Relaxed point defects in LuTaO4 (P2/c)

Each is one defect in a periodic cell, named by the atoms that it adds and removes. Nearby atoms may have rearranged, and its site needn't be the most stable one. Unless it was free, the lattice is the bulk crystal's, which may come from another functional.

N in place of one O atom (Lu16NO63Ta16, charge +1), loosely relaxed in r2SCAN:
96
Lattice="0 10.8529 0 -10.1082 5.4265 0.0358 -1.0641 5.4265 10.4102" pbc="T T T"
O -1.357 3.101 0.035
O -6.419 8.491 0.025
O -1.359 8.512 0.023
O -6.339 13.866 0.072
O -3.859 5.008 0.475
O -3.862 10.412 0.477
O -8.875 10.492 0.505
Lu -0.257 1.436 1.267
Ta -2.693 3.824 1.318
Lu -5.18 6.683 1.327
Lu -0.133 6.705 1.308
Ta -7.734 9.233 1.319
Ta -2.671 9.227 1.309
Lu -5.157 12.075 1.294
O -8.849 16.062 1.386
Ta -7.559 14.51 1.453
O -6.36 4.903 2.128
O -1.481 5.021 2.102
O -6.514 10.402 2.122
O -1.515 10.465 2.099
O -6.685 7.769 2.616
O -1.598 7.824 2.631
O -9.053 8.513 2.585
O -3.979 8.485 2.592
O -9.016 13.796 2.636
O -3.983 13.911 2.597
O -1.624 2.42 2.665
O -6.662 13.178 2.652
N -8.975 16.549 2.748
O -4.078 5.859 3.108
O -9.187 11.236 3.131
O -4.117 11.284 3.105
Ta -7.991 6.991 3.843
Lu -0.428 9.575 3.849
Lu -0.419 4.158 3.903
Ta -2.913 7.075 3.92
Lu -5.455 9.582 3.92
Ta -2.939 12.487 3.915
Ta -8.036 12.442 3.963
Lu -5.411 15.017 3.972
O -6.762 5.863 4.709
O -1.721 5.876 4.723
O -6.792 11.268 4.733
O -1.719 11.291 4.685
O -9.298 7.728 5.125
O -4.231 7.786 5.204
O -6.925 8.471 5.224
O -1.868 8.503 5.23
O -9.305 13.162 5.25
O -4.253 13.221 5.199
O -6.946 13.905 5.234
O -1.88 13.894 5.254
O -9.406 15.843 5.631
O -9.443 10.397 5.74
O -4.378 10.417 5.706
O -4.374 15.853 5.728
Lu -5.728 6.69 6.503
Lu -0.671 6.672 6.543
Ta -8.229 9.187 6.49
Ta -3.187 9.216 6.514
Lu -5.733 12.097 6.518
Ta -8.254 14.638 6.507
Ta -3.209 14.62 6.514
Lu -10.766 17.538 6.517
O -2.017 4.991 7.297
O -7.078 10.401 7.337
O -1.998 10.432 7.307
O -7.065 15.832 7.315
O -7.21 7.784 7.848
O -2.146 7.801 7.832
O -4.509 8.494 7.809
O -7.209 13.197 7.84
O -9.569 13.914 7.801
O -4.516 13.905 7.803
O -9.578 19.32 7.755
O -2.136 13.242 7.855
O -4.66 11.285 8.308
O -9.706 16.741 8.332
O -4.649 16.716 8.307
O -9.754 11.261 8.467
Lu -1.007 14.966 9.02
Ta -3.465 7.064 9.104
Lu -5.989 9.598 9.115
Lu -0.93 9.619 9.102
Ta -8.518 12.517 9.148
Ta -3.482 12.49 9.123
Lu -6.007 15.02 9.108
Ta -8.523 17.958 9.126
O -2.221 5.881 9.902
O -2.257 11.318 9.917
O -7.343 16.729 9.912
O -7.396 11.262 9.979
O -4.75 7.783 10.415
O -4.784 13.209 10.405
O -9.859 13.262 10.406
O -9.818 18.892 10.39

N in place of one O atom (Lu16NO63Ta16, charge +3), loosely relaxed in r2SCAN:
96
Lattice="0 10.8529 0 -10.1082 5.4265 0.0358 -1.0641 5.4265 10.4102" pbc="T T T"
O -1.228 2.977 0.061
O -1.373 8.402 0.073
O -6.337 13.893 0.097
O -8.785 5.139 0.397
O -3.761 5.004 0.509
O -8.934 10.274 0.451
O -3.889 10.415 0.524
Ta -2.605 3.771 1.305
Lu -0.157 6.652 1.272
Ta -2.691 9.208 1.309
Lu -5.138 12.14 1.314
Lu -0.277 1.222 1.375
Lu -5.129 6.684 1.406
Ta -7.645 9.273 1.352
Ta -7.609 14.583 1.384
O -1.431 4.986 2.107
O -1.493 10.4 2.136
O -6.5 10.479 2.145
O -6.542 5.024 2.164
O -9.031 8.419 2.456
O -1.605 7.78 2.638
O -3.977 8.484 2.594
O -6.67 13.246 2.634
O -9.027 13.945 2.571
O -3.962 13.929 2.569
O -1.601 2.392 2.677
O -6.631 7.86 2.672
O -4.091 5.855 3.134
O -9.131 11.265 3.095
O -4.123 11.313 3.125
O -9.167 16.715 3.128
Ta -7.985 7.089 3.903
Ta -2.909 7.079 3.923
Lu -10.505 9.597 3.936
Lu -5.443 9.611 3.935
Lu -0.401 9.593 3.919
Ta -8.009 12.508 3.935
Ta -2.936 12.515 3.928
Lu -5.424 15.06 3.957
O -1.741 5.847 4.72
O -6.789 5.927 4.732
O -1.746 11.293 4.701
O -6.834 11.315 4.783
O -4.25 7.849 5.175
O -9.288 7.872 5.175
O -9.315 13.229 5.194
O -4.256 13.3 5.178
O -6.957 13.972 5.233
O -1.858 8.457 5.266
O -6.931 8.574 5.313
O -1.867 13.914 5.263
O -4.38 5.049 5.733
O -4.395 10.464 5.706
O -9.494 10.475 5.802
O -9.46 15.844 5.755
Lu -5.659 12.19 6.437
Lu -5.727 6.748 6.525
Lu -0.729 6.749 6.469
Ta -3.22 9.236 6.495
Ta -8.291 9.256 6.537
Lu -0.682 12.145 6.476
Ta -8.238 14.681 6.548
Ta -3.18 14.696 6.516
O -1.987 5.027 7.342
O -2.022 10.455 7.27
O -7.109 15.943 7.345
O -7.431 10.721 7.56
O -4.495 8.507 7.78
O -6.955 13.358 7.832
O -4.435 13.979 7.835
O -9.59 19.368 7.787
O -2.117 7.833 7.862
O -7.186 7.934 7.893
O -2.138 13.217 7.867
O -9.432 13.771 7.872
O -4.714 11.308 8.272
O -9.706 16.754 8.322
O -4.675 16.753 8.315
O -9.921 11.338 8.697
Ta -8.11 12.237 8.878
Lu -0.969 9.641 9.002
Ta -3.414 7.032 9.115
Ta -3.519 12.481 9.117
Lu -1.076 14.85 9.093
Lu -5.986 15.077 9.098
Ta -8.502 17.94 9.124
Lu -5.903 9.559 9.171
O -2.293 11.262 9.878
O -7.14 11.22 10.05
O -2.364 16.594 9.964
O -7.359 16.717 9.963
N -9.84 11.81 10.057
O -7.784 13.784 10.335
O -4.714 7.813 10.379
O -4.844 13.241 10.386
O -9.809 18.705 10.407

N in place of one O atom (Lu16NO63Ta16, charge +2, atomic moments summing to 0.7 μB), loosely relaxed in r2SCAN:
96
Lattice="0 10.8529 0 -10.1082 5.4265 0.0358 -1.0641 5.4265 10.4102" pbc="T T T"
O -1.212 3.002 0.049
O -1.397 8.446 0.05
O -6.733 8.707 0.095
O -6.409 13.949 0.063
O -8.985 10.404 0.409
O -8.892 5.011 0.509
O -3.803 4.995 0.54
O -3.853 10.437 0.506
Ta -2.605 3.761 1.302
Lu -0.173 6.682 1.253
Ta -2.705 9.204 1.314
Lu -5.155 12.147 1.324
Ta -7.73 14.643 1.342
Lu -0.183 1.168 1.366
Lu -5.179 6.665 1.432
Ta -7.923 9.496 1.623
O -1.422 4.966 2.121
O -1.47 10.382 2.115
O -6.553 4.998 2.166
O -6.434 10.491 2.179
O -1.628 2.327 2.628
O -1.629 7.76 2.631
O -9.17 8.401 2.634
O -3.999 8.453 2.595
O -9.058 13.818 2.573
O -3.954 13.919 2.579
O -6.731 7.888 2.677
O -6.651 13.23 2.673
O -8.921 11.06 2.926
O -4.116 5.84 3.147
O -4.094 11.268 3.105
O -9.148 16.654 3.142
Lu -0.456 4.112 3.942
Ta -7.991 7.043 3.94
Ta -2.923 7.058 3.927
Lu -0.401 9.542 3.904
Lu -5.438 9.589 3.935
Ta -7.957 12.454 3.905
Ta -2.93 12.472 3.917
Lu -5.446 15.01 3.927
O -1.75 5.821 4.705
O -6.783 5.883 4.749
O -1.731 11.267 4.698
O -6.807 11.277 4.796
O -9.306 13.144 5.14
O -9.28 7.776 5.239
O -4.252 7.811 5.197
O -1.873 8.446 5.241
O -4.256 13.243 5.175
O -6.96 13.919 5.212
O -6.927 8.532 5.311
O -1.875 13.88 5.259
O -9.446 10.414 5.689
O -4.385 10.438 5.71
O -9.466 15.796 5.729
O -4.4 15.853 5.73
Lu -5.726 6.717 6.532
Lu -0.717 6.679 6.464
Ta -8.282 9.216 6.537
Ta -3.216 9.208 6.499
Lu -0.688 12.117 6.496
Lu -5.661 12.152 6.473
Ta -8.234 14.647 6.516
Ta -3.204 14.652 6.518
O -2.038 5.005 7.328
O -2.019 10.432 7.274
O -7.085 15.873 7.333
O -7.326 10.607 7.529
O -2.126 7.817 7.837
O -4.5 8.512 7.803
O -7.067 13.27 7.8
O -9.49 13.794 7.808
O -4.504 13.948 7.812
O -9.592 19.338 7.789
O -7.188 7.878 7.874
O -2.173 13.208 7.853
O -9.844 11.236 8.318
O -4.702 11.304 8.299
O -9.68 16.716 8.293
O -4.658 16.741 8.324
Ta -8.306 12.157 8.762
Lu -0.952 9.629 8.989
Ta -3.42 7.058 9.116
Ta -3.521 12.505 9.126
Lu -0.985 14.969 9.117
Lu -5.971 15.088 9.103
Ta -8.514 17.935 9.121
Lu -5.952 9.596 9.177
O -2.322 11.272 9.887
O -2.277 16.679 9.937
O -7.311 16.762 9.941
O -7.223 11.343 10.029
O -4.716 7.825 10.386
O -4.88 13.259 10.393
N -8.941 13.351 10.43
O -9.842 18.645 10.393

N in place of one O atom (Lu32NO127Ta32, charge -1), relaxed in r2SCAN:
192
Lattice="-9.044 0 -10.3744 10.1082 -10.8529 -0.0358 -10.1082 -10.8529 0.0358" pbc="T T T"
O -10.388 -13.204 -10.356
O -5.332 -13.213 -10.368
O -10.37 -7.784 -10.355
O -5.335 -7.783 -10.375
O -10.39 -2.359 -10.354
O -15.44 -13.221 -10.333
O -15.336 -7.8 -10.292
O -12.901 -16.712 -9.868
O -7.821 -16.65 -9.86
O -12.892 -11.289 -9.872
O -7.836 -11.286 -9.888
O -2.791 -11.294 -9.903
O -12.872 -5.865 -9.879
O -7.838 -5.864 -9.889
O -17.968 -11.313 -9.842
Ta -6.688 -17.974 -9.121
Lu -4.135 -15.05 -9.085
Lu -9.169 -15.014 -9.074
Ta -11.707 -12.489 -9.067
Ta -6.646 -12.49 -9.084
Ta -1.596 -12.495 -9.1
Lu -14.256 -9.573 -9.083
Lu -9.176 -9.591 -9.074
Lu -4.12 -9.594 -9.092
Lu 0.959 -9.571 -9.129
Ta -11.695 -7.068 -9.067
Ta -6.648 -7.065 -9.085
Ta -1.601 -7.061 -9.101
Lu -9.174 -4.165 -9.075
Lu -4.125 -4.163 -9.093
Ta -6.647 -1.638 -9.083
O -10.518 -16.714 -8.258
O -5.441 -16.731 -8.306
O -10.512 -11.29 -8.264
O -5.457 -11.288 -8.277
O -0.412 -11.297 -8.293
O -10.503 -5.865 -8.26
O -5.457 -5.865 -8.28
O -15.575 -11.292 -8.234
O -5.6 -13.913 -7.768
O -0.542 -13.921 -7.787
O -13.021 -13.207 -7.775
O -7.964 -13.206 -7.797
O -2.909 -13.209 -7.804
O -10.647 -8.494 -7.752
O -5.598 -8.492 -7.777
O -0.549 -8.488 -7.796
O -13.005 -7.775 -7.773
O -7.961 -7.783 -7.799
O -2.916 -7.784 -7.81
O -5.599 -3.068 -7.769
O -7.962 -2.36 -7.79
O -5.601 -19.35 -7.749
O -7.958 -18.615 -7.737
O -10.657 -13.915 -7.749
O -8.127 -15.819 -7.261
O -3.041 -15.839 -7.299
O -13.163 -10.407 -7.272
O -8.103 -10.414 -7.292
O -3.051 -10.41 -7.301
O 2.001 -10.408 -7.317
O -8.101 -4.987 -7.288
O -3.052 -4.983 -7.304
Ta -6.919 -20.059 -6.472
Lu -9.444 -17.53 -6.465
Lu -4.406 -17.535 -6.519
Ta -11.971 -14.634 -6.463
Ta -6.915 -14.634 -6.478
Ta -1.858 -14.635 -6.496
Lu -14.499 -12.099 -6.455
Lu -9.445 -12.108 -6.474
Lu -4.387 -12.108 -6.486
Lu 0.666 -12.107 -6.513
Ta -11.974 -9.209 -6.464
Ta -6.913 -9.213 -6.489
Ta -1.858 -9.208 -6.502
Lu -9.438 -6.687 -6.469
Lu -4.387 -6.683 -6.491
Ta -6.915 -3.785 -6.48
O -5.727 -15.835 -5.671
O -0.666 -15.836 -5.692
O -10.779 -10.412 -5.662
O -5.72 -10.407 -5.676
O -0.67 -10.409 -5.693
O 4.381 -10.413 -5.7
O -5.718 -4.983 -5.681
O -0.676 -4.981 -5.688
O -3.176 -19.35 -5.208
O -5.867 -18.634 -5.157
O -8.231 -13.916 -5.187
O -3.176 -13.917 -5.207
O 1.878 -13.921 -5.226
O -10.922 -13.209 -5.15
O -5.866 -13.205 -5.164
O -0.812 -13.207 -5.184
O -8.225 -8.493 -5.21
O -3.174 -8.492 -5.208
O 1.878 -8.495 -5.203
O -10.922 -7.777 -5.157
O -5.862 -7.784 -5.18
O -0.811 -7.784 -5.187
O -3.179 -3.065 -5.21
O -5.867 -2.357 -5.167
O -8.374 -16.717 -4.674
O -3.318 -16.718 -4.702
O -13.428 -11.291 -4.663
O -8.367 -11.292 -4.698
O -3.317 -11.289 -4.697
O 1.732 -11.295 -4.716
O -8.365 -5.865 -4.687
O -3.316 -5.865 -4.703
Ta -2.122 -17.917 -3.894
Lu -4.651 -15.021 -3.885
Lu 0.403 -15.035 -3.899
Ta -7.183 -12.486 -3.876
Ta -2.129 -12.491 -3.894
Ta 2.925 -12.494 -3.913
Lu -9.697 -9.589 -3.863
Lu -4.665 -9.579 -3.874
Lu 0.401 -9.595 -3.902
Lu 5.455 -9.587 -3.923
Ta -7.17 -7.074 -3.88
Ta -2.125 -7.065 -3.897
Ta 2.927 -7.066 -3.907
Lu -4.655 -4.167 -3.884
Lu 0.401 -4.163 -3.902
Ta -2.13 -1.64 -3.895
O -5.991 -16.715 -3.068
O -0.928 -16.732 -3.081
O -11.047 -11.295 -3.06
O -5.983 -11.288 -3.083
O -0.935 -11.293 -3.089
O 4.113 -11.292 -3.106
O -5.99 -5.851 -3.085
O -0.933 -5.865 -3.092
O -1.1 -19.371 -2.603
O -3.45 -18.633 -2.607
O -6.131 -13.916 -2.563
O -1.077 -13.923 -2.584
O 3.975 -13.916 -2.602
O -8.498 -13.221 -2.592
O -3.441 -13.207 -2.603
O 1.609 -13.216 -2.627
O -1.067 -8.49 -2.586
O 3.976 -8.493 -2.597
O -6.127 -8.45 -2.557
O -8.517 -7.813 -2.645
O -3.429 -7.785 -2.604
O 1.614 -7.784 -2.615
O -1.082 -3.069 -2.585
O -3.444 -2.357 -2.605
O -3.582 -15.837 -2.094
O 1.487 -15.849 -2.119
O -8.635 -10.445 -2.099
O -3.579 -10.408 -2.099
O 1.473 -10.414 -2.115
O 6.515 -10.415 -2.132
O -3.577 -4.986 -2.104
O 1.472 -4.989 -2.115
Ta -2.399 -20.062 -1.295
Lu 0.185 -17.563 -1.255
Lu -4.917 -17.538 -1.284
Ta -7.446 -14.639 -1.276
Ta -2.388 -14.639 -1.288
Ta 2.662 -14.639 -1.309
Lu -9.971 -12.102 -1.272
Lu -4.933 -12.096 -1.279
Lu 0.139 -12.113 -1.301
Lu 5.186 -12.114 -1.318
Ta -7.489 -9.201 -1.25
Ta -2.381 -9.213 -1.295
Ta 2.662 -9.212 -1.309
Lu -4.927 -6.698 -1.287
Lu 0.135 -6.683 -1.303
Ta -2.395 -3.786 -1.291
O -1.199 -15.833 -0.483
O 3.867 -15.834 -0.528
O -6.275 -10.434 -0.46
O -1.193 -10.415 -0.49
O 3.85 -10.414 -0.504
O 8.895 -10.41 -0.523
O -1.196 -4.983 -0.491
O 3.851 -4.989 -0.507
N 1.366 -19.288 -0.023
O -1.382 -18.618 -0.002
O -3.707 -13.92 0.001
O 1.345 -13.901 -0.029
O 6.397 -13.924 -0.039
O -3.673 -8.503 0.004
O 1.349 -8.494 -0.02
O 6.383 -8.493 -0.039
O 1.348 -3.073 -0.024

N in place of one O atom (Lu32NO127Ta32, atomic moments summing to 0.8 μB), relaxed in r2SCAN:
192
Lattice="-9.044 0 -10.3744 10.1082 -10.8529 -0.0358 -10.1082 -10.8529 0.0358" pbc="T T T"
O -10.387 -13.21 -10.354
O -5.332 -13.211 -10.369
O -10.402 -7.787 -10.357
O -5.327 -7.787 -10.374
O -10.391 -2.366 -10.352
O -10.342 -18.65 -10.348
O -15.44 -13.218 -10.335
O -15.498 -7.802 -10.311
O -12.879 -16.724 -9.867
O -7.846 -16.658 -9.865
O -12.896 -11.289 -9.869
O -7.839 -11.286 -9.89
O -2.779 -11.291 -9.904
O -12.908 -5.868 -9.875
O -7.84 -5.866 -9.892
O -17.96 -11.315 -9.849
Lu -9.181 -15.002 -9.071
Lu -4.124 -15.021 -9.089
Ta -11.707 -12.49 -9.067
Ta -6.649 -12.486 -9.083
Ta -1.593 -12.494 -9.098
Lu -14.262 -9.594 -9.055
Lu -9.182 -9.591 -9.079
Lu -4.111 -9.589 -9.097
Lu 0.947 -9.61 -9.088
Ta -11.715 -7.065 -9.068
Ta -6.645 -7.065 -9.09
Ta -1.572 -7.072 -9.105
Lu -9.178 -4.169 -9.077
Lu -4.118 -4.169 -9.093
Ta -6.649 -1.647 -9.084
Ta -6.704 -17.889 -9.041
O -10.507 -16.716 -8.256
O -5.444 -16.713 -8.277
O -10.514 -11.29 -8.265
O -5.455 -11.286 -8.281
O -0.398 -11.293 -8.292
O -10.521 -5.865 -8.267
O -5.456 -5.865 -8.282
O -15.579 -11.289 -8.235
O -7.984 -18.618 -7.756
O -5.599 -13.914 -7.768
O -0.545 -13.92 -7.787
O -13.021 -13.209 -7.775
O -7.964 -13.209 -7.795
O -2.909 -13.21 -7.811
O -10.661 -8.492 -7.758
O -5.593 -8.492 -7.781
O -0.539 -8.498 -7.787
O -13.024 -7.783 -7.774
O -7.963 -7.787 -7.808
O -2.896 -7.781 -7.815
O -5.599 -3.069 -7.77
O -7.964 -2.362 -7.792
O -5.606 -19.33 -7.737
O -10.657 -13.913 -7.746
O -8.102 -15.837 -7.279
O -3.05 -15.84 -7.302
O -13.172 -10.41 -7.27
O -8.104 -10.418 -7.296
O -3.048 -10.411 -7.304
O 2.009 -10.409 -7.309
O -8.105 -4.988 -7.293
O -3.05 -4.983 -7.302
Ta -6.908 -20.064 -6.459
Lu -9.453 -17.526 -6.451
Lu -4.39 -17.539 -6.484
Ta -11.972 -14.634 -6.46
Ta -6.912 -14.633 -6.478
Ta -1.86 -14.639 -6.498
Lu -14.499 -12.111 -6.452
Lu -9.446 -12.11 -6.476
Lu -4.386 -12.109 -6.491
Lu 0.67 -12.114 -6.501
Ta -11.978 -9.211 -6.468
Ta -6.911 -9.216 -6.498
Ta -1.856 -9.212 -6.498
Lu -9.443 -6.687 -6.483
Lu -4.381 -6.684 -6.496
Ta -6.917 -3.788 -6.482
O -5.724 -15.836 -5.672
O -0.67 -15.84 -5.696
O -10.784 -10.413 -5.67
O -5.723 -10.413 -5.679
O -0.667 -10.413 -5.692
O 4.383 -10.417 -5.695
O -5.723 -4.989 -5.681
O -0.674 -4.981 -5.687
O -3.175 -19.347 -5.205
O -8.23 -13.915 -5.19
O -3.176 -13.918 -5.21
O 1.879 -13.918 -5.228
O -5.866 -13.206 -5.165
O -0.811 -13.212 -5.185
O -8.229 -8.49 -5.228
O -3.174 -8.49 -5.212
O 1.882 -8.492 -5.207
O -10.92 -7.785 -5.156
O -5.863 -7.785 -5.185
O -0.811 -7.786 -5.181
O -3.18 -3.065 -5.209
O -5.866 -2.361 -5.166
O -5.863 -18.637 -5.149
O -10.922 -13.209 -5.147
O -8.37 -16.713 -4.674
O -3.313 -16.717 -4.696
O -13.429 -11.291 -4.664
O -8.372 -11.289 -4.687
O -3.316 -11.291 -4.701
O 1.739 -11.29 -4.715
O -8.369 -5.856 -4.703
O -3.318 -5.864 -4.701
Ta -2.12 -17.918 -3.893
Lu -4.65 -15.019 -3.884
Lu 0.403 -15.022 -3.909
Ta -7.185 -12.492 -3.88
Ta -2.126 -12.493 -3.896
Ta 2.93 -12.491 -3.912
Lu -9.713 -9.582 -3.891
Lu -4.649 -9.589 -3.896
Lu 0.4 -9.593 -3.9
Lu 5.46 -9.591 -3.912
Ta -7.178 -7.061 -3.907
Ta -2.128 -7.063 -3.894
Ta 2.927 -7.063 -3.902
Lu -4.658 -4.168 -3.889
Lu 0.399 -4.164 -3.9
Ta -2.131 -1.64 -3.894
O -5.987 -16.714 -3.066
O -0.922 -16.725 -3.091
O -11.052 -11.292 -3.057
O -6.012 -11.269 -3.068
O -0.935 -11.293 -3.092
O 4.119 -11.291 -3.103
O -6.001 -5.853 -3.082
O -0.937 -5.864 -3.09
O -8.5 -7.821 -2.669
O -1.074 -19.353 -2.592
O -3.434 -18.639 -2.602
O -6.13 -13.913 -2.566
O -1.075 -13.922 -2.584
O 3.978 -13.914 -2.596
O -8.497 -13.215 -2.591
O -3.44 -13.212 -2.608
O 1.612 -13.214 -2.627
O -6.097 -8.456 -2.57
O -1.081 -8.495 -2.581
O 3.98 -8.491 -2.594
O -3.439 -7.779 -2.605
O 1.612 -7.785 -2.615
O -1.081 -3.068 -2.578
O -3.445 -2.362 -2.604
O -3.578 -15.84 -2.097
O 1.486 -15.846 -2.123
O -8.668 -10.438 -2.096
O -3.586 -10.411 -2.104
O 1.474 -10.414 -2.115
O 6.535 -10.415 -2.127
O -3.593 -4.992 -2.096
O 1.472 -4.989 -2.114
Ta -2.373 -20.07 -1.294
Lu -4.91 -17.539 -1.282
Lu 0.186 -17.533 -1.301
Ta -7.443 -14.642 -1.276
Ta -2.386 -14.641 -1.291
Ta 2.663 -14.632 -1.31
Lu -9.985 -12.127 -1.267
Lu -4.918 -12.113 -1.286
Lu 0.135 -12.109 -1.303
Lu 5.19 -12.111 -1.317
Ta -7.424 -9.27 -1.349
Ta -2.404 -9.208 -1.292
Ta 2.664 -9.213 -1.309
Lu -4.941 -6.686 -1.297
Lu 0.13 -6.688 -1.301
Ta -2.401 -3.791 -1.293
O -1.197 -15.841 -0.49
O 3.849 -15.839 -0.508
O -6.242 -10.436 -0.476
O -1.209 -10.41 -0.493
O 3.857 -10.412 -0.505
O 8.921 -10.416 -0.516
O -1.208 -4.99 -0.49
O 3.857 -4.989 -0.507
N 1.447 -19.315 -0.049
O -3.706 -13.92 -0.004
O 1.345 -13.905 -0.029
O 6.399 -13.92 -0.037
O -3.734 -8.489 -0.009
O 1.347 -8.492 -0.024
O 6.428 -8.491 -0.039
O 1.348 -3.076 -0.024

Mg in place of one Lu atom (Lu15MgO64Ta16, charge +1), loosely relaxed in r2SCAN:
96
Lattice="0 10.8529 0 -10.1082 5.4265 0.0358 -1.0641 5.4265 10.4102" pbc="T T T"
O -8.791 7.755 0.098
O -6.414 8.494 0.075
O -8.749 13.179 0.063
O -6.388 13.9 0.056
O -3.885 5.078 0.469
O -8.939 10.412 0.54
O -3.836 10.454 0.515
O -8.868 15.809 0.479
Ta -2.672 3.896 1.177
Mg -10.04 6.459 1.155
Ta -2.747 9.149 1.239
Lu -5.245 6.72 1.327
Lu -5.214 12.085 1.283
Ta -7.687 14.656 1.327
Ta -7.777 9.195 1.368
Lu -10.216 12.114 1.358
O -1.391 4.859 2.144
O -6.481 4.999 2.125
O -6.567 10.419 2.127
O -1.576 10.537 2.2
O -1.77 12.021 2.21
O -4.027 8.469 2.547
O -1.607 7.917 2.601
O -8.971 13.961 2.643
O -6.701 7.778 2.664
O -6.56 13.262 2.689
O -3.559 13.865 2.665
O -9.019 8.59 2.755
O -9.201 16.753 3.04
O -4.061 5.863 3.079
O -4.246 11.251 3.144
O -9.165 11.376 3.157
Ta -8.043 7.053 3.927
Ta -2.923 7.111 3.903
Lu -5.524 9.57 3.934
Ta -7.93 12.546 3.946
Lu -5.438 15.061 3.931
Lu -10.428 9.702 4.04
Ta -3.017 12.364 3.957
Lu -10.454 15.043 3.982
O -6.787 5.866 4.709
O -1.704 5.937 4.693
O -6.803 11.292 4.75
O -1.736 11.262 4.764
O -1.901 13.911 5.08
O -4.242 7.796 5.172
O -1.874 8.525 5.223
O -4.278 13.192 5.204
O -9.274 13.256 5.231
O -9.309 7.8 5.262
O -6.933 8.474 5.288
O -6.907 13.932 5.276
O -4.361 4.997 5.703
O -4.377 10.431 5.7
O -9.405 15.873 5.727
O -9.41 10.454 5.797
Lu -5.716 6.703 6.529
Ta -3.195 9.224 6.521
Lu -5.743 12.118 6.544
Ta -3.172 14.623 6.462
Ta -8.234 9.202 6.568
Lu -10.767 12.155 6.556
Ta -8.238 14.645 6.557
Lu -10.757 17.527 6.556
O -1.974 4.962 7.26
O -7.05 10.426 7.347
O -7.05 15.869 7.327
O -2.016 10.418 7.356
O -2.169 7.763 7.804
O -4.522 8.504 7.785
O -2.142 13.198 7.783
O -9.569 13.938 7.844
O -4.485 13.947 7.792
O -7.197 7.804 7.876
O -7.202 13.251 7.883
O -9.56 19.349 7.862
O -9.723 11.329 8.35
O -4.646 11.312 8.317
O -9.708 16.718 8.34
O -4.653 16.738 8.338
Ta -3.441 7.073 9.149
Lu -6.007 9.584 9.105
Lu -0.933 9.601 9.12
Ta -3.448 12.512 9.085
Lu -6.007 15.032 9.097
Lu -0.935 15.062 9.085
Ta -8.538 12.518 9.181
Ta -8.526 17.922 9.153
O -2.224 5.902 9.937
O -7.341 11.295 9.938
O -7.326 16.705 9.931
O -2.302 11.325 9.973
O -2.477 8.593 10.335
O -4.807 7.835 10.412
O -4.783 13.26 10.393
O -2.422 13.967 10.41
